Relaxed surfaces of Cd4Hg3Te6I2 (P3m1)

Miller indices refer to the conventional cell with roughly a = 9.1 Å, c = 7.5 Å. A slab's termination, or an adsorbate's site, needn't be the most stable one. Unless it was free, the lattice is the bulk crystal's, which may come from another functional.

A (11-20) slab (12 Cd, 9 Hg, 6 I and 18 Te atoms), relaxed in r2SCAN+rVV10:
45
Lattice="7.4203 0 0 0 15.7629 0 0 0 28.6773" pbc="T T F"
Te 3.004 12.008 7.231
Te 6.77 9.043 7.267
Cd 4.176 9.667 8.004
Hg 0.417 11.514 8.1
I 2.942 -0.001 9.702
I 6.713 5.185 9.71
Cd 3.911 13.05 9.69
Te 2.832 7.948 9.762
Te 6.708 13.39 9.793
Hg 7.194 8.341 9.853
Cd 4.072 5.599 10.427
Te 6.817 1.047 11.727
Hg 7.32 11.522 11.677
Cd 4.029 1.207 12.043
Te 2.822 3.803 12.049
Cd 3.951 9.266 12.02
Te 2.825 11.809 12.015
Te 6.71 8.95 12.449
Hg 7.168 3.61 12.518
Te 2.903 0.036 14.339
Hg 7.394 0.449 14.339
Cd 3.945 4.959 14.339
Te 6.704 5.579 14.339
I 2.83 7.779 14.339
Cd 3.665 13.122 14.339
I 6.585 13.082 14.339
Hg 7.168 3.61 16.16
Te 6.71 8.95 16.228
Cd 4.029 1.207 16.634
Te 2.822 3.803 16.628
Cd 3.951 9.266 16.658
Te 2.825 11.809 16.663
Te 6.817 1.047 16.95
Hg 7.32 11.522 17.001
Cd 4.072 5.599 18.251
Hg 7.194 8.341 18.824
Te 2.832 7.948 18.916
Te 6.708 13.39 18.884
I 2.942 -0.001 18.975
I 6.713 5.185 18.967
Cd 3.911 13.05 18.988
Hg 0.417 11.514 20.577
Cd 4.176 9.667 20.673
Te 6.77 9.043 21.41
Te 3.004 12.008 21.446

A (01-11) slab (8 Cd, 6 Hg, 4 I and 12 Te atoms), relaxed in r2SCAN+rVV10 with the first 11 atoms held:
30
Lattice="9.1007 0 0 -4.5504 10.8249 0 0 0 25.6657" pbc="T T F"
Hg 1.839 1.999 10.89
Hg 7.262 1.999 10.89
Te -1.952 10.562 12.224
Te 1.952 10.562 12.224
Cd 4.55 5.753 12.593
Te 2.253 4.185 12.863
Te 6.847 4.185 12.863
Cd 0 5.856 12.874
Hg 4.55 10.505 13.073
Te 0 8.1 14.542
I 4.55 7.739 14.702
Te -2.286 9.732 7.448
Te 2.286 9.732 7.448
Cd 0 0.39 7.999
Cd 4.55 0.257 8.107
Te 0 2.94 9.102
I 4.55 2.742 9.355
Te 4.55 6.887 10.082
Cd -2.503 8.759 10.081
Cd 2.503 8.759 10.081
I 0 7.041 10.225
Cd 2.26 2.69 15.208
Cd 6.841 2.69 15.208
I 4.55 1.091 15.763
Te 0 1.15 15.845
Hg -1.808 6.584 15.864
Hg 1.808 6.584 15.864
Hg 0 3.848 17.423
Te 2.597 4.607 17.484
Te 6.503 4.607 17.484

A (10-10) slab (8 Cd, 6 Hg, 4 I and 12 Te atoms), relaxed in r2SCAN+rVV10 with the first 15 atoms held:
30
Lattice="7.4203 0 0 0 9.1007 0 0 0 27.8889" pbc="T T F"
Hg 7.37 2.711 10.879
Hg 7.37 6.389 10.879
Te 2.885 2.297 11.118
Te 2.885 6.804 11.118
Cd 4.038 4.55 12.327
Cd 3.762 0 12.444
I 6.66 0 12.444
Te 6.79 4.55 12.817
Te 2.885 0 15.097
I 2.893 4.55 15.071
Hg 7.37 0 15.575
Te 6.79 2.598 16.198
Te 6.79 6.502 16.198
Cd 4.038 2.173 16.444
Cd 4.038 6.927 16.444
Te 3.007 4.55 6.9
I 2.899 0 7.299
Hg 0.413 4.55 7.821
Te 6.732 2.035 8.354
Cd 3.945 2.428 8.437
Cd 3.945 6.673 8.437
Te 6.732 7.065 8.354
Hg 7.282 1.836 18.741
Hg 7.282 7.264 18.741
Te 2.929 2.256 19.085
Te 2.929 6.845 19.085
Cd 4.316 4.55 19.633
Cd 4.345 0 19.821
I 6.902 4.55 20.555
Te 6.938 0 20.765

A (21-30) slab (16 Cd, 12 Hg, 8 I and 24 Te atoms), relaxed in r2SCAN+rVV10 with the first 29 atoms held:
60
Lattice="7.4203 0 0 0 24.0782 0 0 0 28.6102" pbc="T T F"
I 2.893 8.599 11.634
Te 2.885 20.622 11.615
Cd 4.038 18.097 12.02
Te 6.79 6.386 12.06
Cd 4.038 5.904 12.153
Te 6.79 17.937 12.484
Hg 7.37 1.354 13.029
Te 2.885 0.885 13.119
Te 2.885 12.891 13.148
Te 6.79 10.075 13.338
Hg 7.37 12.734 13.6
Cd 3.762 22.358 13.62
I 6.66 22.358 13.62
Cd 4.038 10.396 13.709
Hg 7.37 4.83 14.233
Te 2.885 5.143 14.594
I 2.893 17.199 14.613
Cd 4.038 2.618 14.999
Te 6.79 14.985 15.039
Cd 4.038 14.503 15.132
Te 6.79 2.458 15.462
Hg 7.37 9.954 16.008
Te 2.885 9.484 16.098
Te 2.885 21.49 16.127
Te 6.79 18.674 16.317
Cd 3.762 6.879 16.599
I 6.66 6.879 16.599
Hg 7.37 21.334 16.579
Cd 4.038 18.996 16.688
Te 3.034 19.987 6.875
Te 6.82 17.059 7.376
Hg 0.433 19.684 7.793
Cd 4.233 17.826 8.007
I 2.931 0.063 8.69
Cd 3.914 21.518 9.095
Te 6.725 21.828 9.105
Te 3.042 4.452 9.993
Te 2.882 16.415 10.046
Hg 7.223 16.907 10.031
Te 6.744 1.573 10.4
I 6.8 13.687 10.6
Cd 3.966 1.914 10.703
Hg 0.411 4.102 10.77
Cd 4.164 14.272 11.126
Hg 7.412 20.382 11.3
Hg 7.261 13.467 17.231
I 2.987 1.801 17.614
Cd 4.244 11.367 17.584
Te 2.898 13.791 17.637
Te 6.742 23.537 18.034
Cd 3.922 23.237 18.125
Te 6.839 11.07 18.475
Cd 4.232 15.825 18.933
Hg 7.233 18.641 18.975
Te 2.903 18.185 19.168
I 6.843 15.433 19.713
Hg 0.469 22.05 20.05
Cd 4.26 20.249 20.523
Te 3.067 22.679 20.782
Te 6.846 19.759 21.394

A (02-21) slab (12 Cd, 9 Hg, 6 I and 18 Te atoms), relaxed in r2SCAN+rVV10 with the first 23 atoms held:
45
Lattice="9.1007 0 0 -4.5504 16.8036 0 0 0 27.2285" pbc="T T F"
Te 2.253 7.247 11.43
Te 6.847 7.247 11.43
I 0 15.662 11.423
Te 4.55 15.666 11.397
Te 0 11.493 11.761
I 4.55 11.203 12.029
Te 2.598 2.829 12.255
Te 6.502 2.829 12.255
Hg 0 3.048 13.078
Hg -1.839 11.096 13.745
Hg 1.839 11.096 13.745
Cd 2.173 7.067 14.228
Cd 6.927 7.067 14.228
Cd 4.55 15.197 14.151
Cd 0 15.386 14.384
Te 0 5.416 14.877
I 4.55 5.412 14.903
Te -2.253 13.8 14.91
Te 2.253 13.8 14.91
Te 4.55 1.243 15.242
I 0 0.953 15.51
Te 2.598 9.382 15.736
Te 6.502 9.382 15.736
Te 2.266 0.6 7.919
Te 6.835 0.6 7.919
Cd 0 2.173 7.997
Cd 4.55 2.086 8.122
Te 0 4.951 8.302
I 4.55 4.848 8.549
Hg 1.862 4.487 10.247
Hg 7.239 4.487 10.247
Cd 2.113 0.513 10.737
Cd 6.987 0.513 10.737
Cd 4.55 8.604 11.339
Cd 0 8.799 11.394
Hg 0 9.878 16.566
Hg 2.68 0.252 16.926
Hg 6.42 0.252 16.926
Cd -2.22 13.149 17.633
Cd 2.22 13.149 17.633
I 4.55 11.823 18.599
Te 0 11.839 18.696
Te -2.618 15.718 19.146
Te 2.618 15.718 19.146
Hg 0 15.43 19.411
